Relaxed structures from a DFT study of SiH3(NMe2) adsorbed on bare NiAl(110)

They can include metastable forms and reference structures, such as a clean host or a free molecule. Learned potentials proposed many of the starting structures, and made any amorphous part.

A slab (Al32C2H9NNi32Si), relaxed in r2SCAN+rVV10 with the first 32 atoms held:
77
Lattice="11.4299 0 0 -5.7149 8.0822 0 0 0 27" pbc="T T F"
Al 1.429 0 5
Al 4.286 0 5
Al 7.144 0 5
Al 10.001 0 5
Ni 0 2.021 5
Ni 2.857 2.021 5
Ni 5.715 2.021 5
Ni 8.572 2.021 5
Al -1.429 4.041 5
Al 1.429 4.041 5
Al 4.286 4.041 5
Al 7.144 4.041 5
Ni -2.857 6.062 5
Ni 0 6.062 5
Ni 2.857 6.062 5
Ni 5.715 6.062 5
Ni 0 0 7.021
Ni 2.857 0 7.021
Ni 5.715 0 7.021
Ni 8.572 0 7.021
Al -1.429 2.021 7.021
Al 1.429 2.021 7.021
Al 4.286 2.021 7.021
Al 7.144 2.021 7.021
Ni -2.857 4.041 7.021
Ni 0 4.041 7.021
Ni 2.857 4.041 7.021
Ni 5.715 4.041 7.021
Al -4.286 6.062 7.021
Al -1.429 6.062 7.021
Al 1.429 6.062 7.021
Al 4.286 6.062 7.021
Al 9.992 0.002 9.029
Ni -0.003 2.021 9.015
Ni 8.566 2.011 9.017
Al -1.435 4.039 9.038
Al 1.441 4.028 9.048
Al 4.272 4.039 9.022
Al 7.144 4.037 9.041
Ni 0.01 6.048 9.016
Ni -2.853 6.058 9.007
Ni 5.707 6.055 9.009
Al -4.286 8.078 9.014
Al -1.417 8.07 9.038
Al 1.429 8.078 9.02
Ni 2.903 2.024 9.079
Ni 5.689 2.029 9.066
Ni 2.855 6.029 9.062
Ni 0.01 0.008 10.932
Ni 8.559 0.004 10.943
Ni -0.022 4.043 10.937
Ni 5.676 4.043 10.94
Ni -2.871 8.055 10.911
Ni 0.023 8.062 10.934
Ni 8.572 4.04 10.954
Al 1.409 1.99 11.058
Al 7.15 2.019 11.119
Al 9.992 2.017 11.14
Ni 2.855 4.007 11.118
Al -1.426 6.061 11.135
Al 1.417 6.075 11.13
Al 4.3 6.144 11.082
Al 7.145 6.054 11.118
Al 4.323 1.908 11.4
H 4.311 4.384 11.847
Si 2.589 3.301 13.238
N 4.033 2.153 13.443
H 2.862 0.395 13.617
H 5.435 3.728 13.699
H 1.47 2.485 13.802
H 4.555 0.218 14.099
C 3.691 0.887 14.129
H 6.035 2.117 14.112
C 5.165 2.778 14.16
H 2.802 4.379 14.247
H 3.411 1.083 15.169
H 4.9 2.947 15.208

A slab (Al32C2H9NNi32Si), relaxed in rev-vdW-DF2 with the first 32 atoms held:
77
Lattice="11.5225 0 0 -5.7612 8.1476 0 0 0 27.2187" pbc="T T F"
Al 1.441 0 5.04
Al 4.321 0 5.04
Al 7.202 0 5.04
Al 10.082 0 5.04
Ni 0 2.037 5.04
Ni 2.88 2.037 5.04
Ni 5.761 2.037 5.04
Ni 8.641 2.037 5.04
Al -1.441 4.074 5.04
Al 1.441 4.074 5.04
Al 4.321 4.074 5.04
Al 7.202 4.074 5.04
Ni -2.88 6.111 5.04
Ni 0 6.111 5.04
Ni 2.88 6.111 5.04
Ni 5.761 6.111 5.04
Ni 0 0 7.078
Ni 2.88 0 7.078
Ni 5.761 0 7.078
Ni 8.641 0 7.078
Al -1.441 2.037 7.078
Al 1.441 2.037 7.078
Al 4.321 2.037 7.078
Al 7.202 2.037 7.078
Ni -2.88 4.074 7.078
Ni 0 4.074 7.078
Ni 2.88 4.074 7.078
Ni 5.761 4.074 7.078
Al -4.321 6.111 7.078
Al -1.441 6.111 7.078
Al 1.441 6.111 7.078
Al 4.321 6.111 7.078
Ni 0.001 1.998 9.117
Ni 2.881 2.022 9.07
Ni 5.762 2.024 9.073
Ni 8.639 2 9.125
Al -1.441 4.063 9.1
Al 1.432 4.066 9.075
Al 4.321 4.056 9.104
Al 7.208 4.066 9.077
Ni -2.875 6.103 9.073
Ni -0.007 6.104 9.071
Al -4.337 8.131 9.138
Al -1.44 8.141 9.095
Al 1.455 8.134 9.139
Ni 2.917 6.121 9.162
Ni 5.724 6.12 9.174
Al 4.321 8.141 9.15
Ni 2.843 4.026 10.999
Ni 5.79 4.032 11
Ni 0.022 4.072 11.027
Ni 8.624 4.07 11.025
Ni -2.84 8.137 11.024
Ni -0.042 8.134 11.024
Ni 8.646 0.01 11.24
Al 1.466 2.039 11.206
Al 4.324 2.037 11.25
Al 7.171 2.049 11.211
Al -1.439 2.134 11.159
Al -4.283 6.074 11.163
Al 1.406 6.082 11.155
Ni 5.759 8.139 11.237
Al -1.444 6.085 11.252
Al 4.313 5.909 11.405
H 8.355 0.007 12.771
H -5.47 8.083 12.768
Si 4.325 8.088 13.012
N 4.3 6.316 13.512
H 2.18 6.238 13.774
H 6.414 6.184 13.794
H 3.053 4.749 14.217
H 5.499 4.716 14.219
C 3.096 5.849 14.237
C 5.484 5.817 14.247
H 10.102 0.782 14.251
H 3.131 6.194 15.285
H 5.448 6.157 15.297

A slab (Al32C2H9NNi32Si), relaxed in vdW-DF2 with the first 32 atoms held:
77
Lattice="11.7522 0 0 -5.8761 8.3101 0 0 0 27.7614" pbc="T T F"
Al 1.469 0 5.141
Al 4.407 0 5.141
Al 7.346 0 5.141
Al 10.283 0 5.141
Ni 0 2.078 5.141
Ni 2.938 2.078 5.141
Ni 5.876 2.078 5.141
Ni 8.814 2.078 5.141
Al -1.469 4.155 5.141
Al 1.469 4.155 5.141
Al 4.407 4.155 5.141
Al 7.346 4.155 5.141
Ni -2.938 6.233 5.141
Ni 0 6.233 5.141
Ni 2.938 6.233 5.141
Ni 5.876 6.233 5.141
Ni 0 0 7.219
Ni 2.938 0 7.219
Ni 5.876 0 7.219
Ni 8.814 0 7.219
Al -1.469 2.078 7.219
Al 1.469 2.078 7.219
Al 4.407 2.078 7.219
Al 7.346 2.078 7.219
Ni -2.938 4.155 7.219
Ni 0 4.155 7.219
Ni 2.938 4.155 7.219
Ni 5.876 4.155 7.219
Al -4.407 6.233 7.219
Al -1.469 6.233 7.219
Al 1.469 6.233 7.219
Al 4.407 6.233 7.219
Ni 2.933 2.058 9.238
Ni 5.883 2.061 9.24
Ni -2.939 6.227 9.238
Ni 0 6.227 9.237
Ni -0.004 2.036 9.283
Ni 8.816 2.039 9.29
Al -1.47 4.15 9.287
Al 1.461 4.145 9.264
Al 4.407 4.13 9.288
Al 7.351 4.146 9.267
Ni 2.978 6.245 9.333
Ni 5.832 6.244 9.348
Al -4.434 8.291 9.343
Al -1.468 8.301 9.286
Al 1.495 8.296 9.344
Al 4.406 8.302 9.363
Ni 2.909 4.095 11.234
Ni 5.895 4.101 11.233
Ni 0.019 4.149 11.261
Ni 8.8 4.147 11.258
Ni -2.9 8.293 11.258
Ni -0.038 8.288 11.26
Al 1.497 2.075 11.428
Al 7.311 2.086 11.432
Al -1.469 2.179 11.372
Al -4.365 6.186 11.375
Al 1.432 6.192 11.369
Ni 8.832 0.003 11.523
Al 4.411 2.063 11.48
Al -1.474 6.203 11.485
Ni 5.856 8.295 11.516
Al 4.399 5.99 11.684
H -5.672 8.25 13.1
H 2.739 8.308 13.109
Si 4.41 8.226 13.361
N 4.391 6.44 13.851
H 2.266 6.335 14.13
H 6.512 6.298 14.141
H 10.301 0.773 14.576
H 5.602 4.848 14.588
H 3.149 4.872 14.591
C 5.594 5.941 14.601
C 3.176 5.964 14.596
H 3.209 6.32 15.632
H 5.561 6.29 15.638
